Relaxed crystal structures

K3Ni2O4 (Cmcm), relaxed in PBE:
{"group": "Cmcm", "cell": {"a": 6.107, "b": 9.16, "c": 10.719}, "sites": [["K", "4c", 0, 0.297, 0.25], ["K", "8f", 0, 0.3472, 0.571], ["Ni", "4a", 0, 0, 0], ["Ni", "4c", 0, 0.9378, 0.25], ["O", "16h", 0.2, 0.0613, 0.619]]}

Tl2NiMnO6 (P21/c), relaxed in PBE:
{"group": "P2_1/n", "cell": {"a": 5.339, "b": 5.445, "c": 7.764, "beta": 89.8}, "sites": [["Tl", "4e", 0.9845, 0.0465, 0.251], ["Ni", "2b", 0.5, 0, 0], ["Mn", "2c", 0, 0.5, 0], ["O", "4e", 0.1055, 0.4569, 0.2402], ["O", "4e", 0.7138, 0.3002, 0.0544], ["O", "4e", 0.1947, 0.2147, 0.9394]]}

Sr2NiIrO6 (P21/c), relaxed in PBE:
{"group": "P2_1/n", "cell": {"a": 5.625, "b": 5.595, "c": 7.877, "beta": 89.77}, "sites": [["Sr", "4e", 0.9962, 0.0263, 0.2505], ["Ni", "2b", 0.5, 0, 0], ["Ir", "2c", 0, 0.5, 0], ["O", "4e", 0.0596, 0.4904, 0.2446], ["O", "4e", 0.7279, 0.2842, 0.0295], ["O", "4e", 0.2108, 0.2254, 0.966]]}

NiCrO4 (Cmcm), relaxed in PBE:
{"group": "Cmcm", "cell": {"a": 5.482, "b": 8.235, "c": 6.237}, "sites": [["Ni", "4a", 0, 0, 0], ["Cr", "4c", 0, 0.3533, 0.25], ["O", "8f", 0, 0.2365, 0.0393], ["O", "8g", 0.2579, 0.4714, 0.25]]}

Ba2NiIrO6 (C2/m), relaxed in PBE:
{"group": "C2/m", "cell": {"a": 10.032, "b": 5.768, "c": 10.043, "beta": 108.81}, "sites": [["Ba", "4i", 0.1237, 0, 0.3804], ["Ba", "4i", 0.2907, 0, 0.8585], ["Ni", "4i", 0.4032, 0, 0.2245], ["Ir", "2a", 0, 0, 0], ["Ir", "2d", 0, 0.5, 0.5], ["O", "4i", 0.1887, 0, 0.1416], ["O", "4i", 0.3926, 0, 0.6328], ["O", "8j", 0.0598, 0.2412, 0.8934], ["O", "8j", 0.1195, 0.2673, 0.6242]]}

ZnNi2O4 (I41/amd), relaxed in PBE:
{"group": "I4_1/amd", "origin": 2, "cell": {"a": 5.751, "c": 8.572}, "sites": [["Zn", "4a", 0, 0.75, 0.125], ["Ni", "8d", 0, 0, 0.5], ["O", "16h", 0, 0.0262, 0.264]]}
